Relaxed structures: Pm-3m NiAl(111) on Fm-3m LaH2(111)

1 cell of NiAl(111) on 1 of LaH2(111), with [1-10] along [10-1]; the film is strained by −1.1% and −1.1% in the plane and +0.6% along its normal. The learned potential PET-MAD placed the film on the substrate, for up to three pairs of terminations. DFT then relaxed up to 6 Å on each side of the interface, with the rest of the substrate held and the rest of the film rigid, and the same atoms of each slab alone.

The interface (7 Al, 8 H, 4 La and 7 Ni atoms), relaxed in r2SCAN+rVV10:
26
Lattice="3.9957 0 0 -1.9978 3.4604 0 0 0 38.4" pbc="T T F"
H -0.004 2.307 7.633
La 1.997 3.458 8.526
H 1.988 1.149 9.245
H -0.001 0.002 10.867
La 2 1.153 11.716
H 0 2.307 12.534
H 1.998 1.153 14.166
La 0 2.308 14.968
H 0.003 0.001 15.782
H 0.009 2.308 17.37
La -1.982 3.458 18.26
H 2.013 1.152 18.691
Ni 2.008 1.157 20.272
Al 0.009 2.311 20.908
Ni 0.01 0.004 21.744
Al 2.005 1.159 22.628
Ni 0.004 2.315 23.431
Al 0.007 0.006 24.25
Ni 2.008 1.158 25.087
Al 0.008 2.313 25.916
Ni 0.008 0.006 26.754
Al 2.007 1.159 27.572
Ni 0.007 2.312 28.378
Al 0.007 0.006 29.303
Ni 2.006 1.16 30.006
Al 0.006 2.313 30.832

The strained slab of Pm-3m NiAl(111) alone (7 Al and 7 Ni atoms), relaxed in r2SCAN+rVV10:
14
Lattice="3.9957 0 0 -1.9978 3.4604 0 0 0 24" pbc="T T F"
Ni 2.01 1.157 6.765
Al 0.012 2.311 7.282
Ni 0.013 0.003 8.12
Al 2.008 1.158 9.038
Ni 0.009 2.312 9.816
Al 0.011 0.004 10.647
Ni 2.01 1.157 11.479
Al 0.013 2.31 12.309
Ni 0.013 0.003 13.146
Al 2.011 1.157 13.965
Ni 0.012 2.309 14.771
Al 0.012 0.003 15.695
Ni 2.011 1.157 16.399
Al 0.011 2.31 17.225

The interface (7 Al, 8 H, 4 La and 7 Ni atoms), relaxed in r2SCAN+rVV10:
26
Lattice="3.9957 0 0 -1.9978 3.4604 0 0 0 38.4" pbc="T T F"
H -0.004 2.307 7.629
La 1.997 3.458 8.523
H 1.988 1.149 9.242
H -0.001 0.002 10.863
La 2 1.153 11.713
H 0 2.307 12.531
H 1.998 1.153 14.162
La 0.001 2.308 14.95
H 0.001 0.001 15.79
H 0.006 2.309 17.39
La 0.009 0 18.233
H 2.006 1.155 18.642
Al 2.004 1.156 20.438
Ni 0.006 2.31 21.087
Al 0.008 0.002 21.886
Ni 2.007 1.155 22.815
Al 0.011 2.308 23.59
Ni 0.013 0 24.414
Al 2.009 1.154 25.271
Ni 0.01 2.309 26.086
Al 0.008 0.002 26.936
Ni 2.005 1.154 27.736
Al 0.008 2.308 28.537
Ni 0.009 0.002 29.435
Al 2.006 1.155 30.282
Ni 0.01 2.308 30.808

The strained slab of Pm-3m NiAl(111) alone (7 Al and 7 Ni atoms), relaxed in r2SCAN+rVV10:
14
Lattice="3.9957 0 0 -1.9978 3.4604 0 0 0 24" pbc="T T F"
Al 2.014 1.157 6.754
Ni 0.018 2.309 7.614
Al 0.017 0.003 8.28
Ni 2.014 1.156 9.192
Al 0.018 2.309 10.028
Ni -1.976 3.46 10.826
Al 2.021 1.153 11.677
Ni 0.023 2.306 12.502
Al -1.977 3.459 13.352
Ni 2.018 1.151 14.152
Al 0.021 2.305 14.953
Ni -1.975 3.459 15.851
Al 2.02 1.152 16.698
Ni 0.023 2.305 17.224
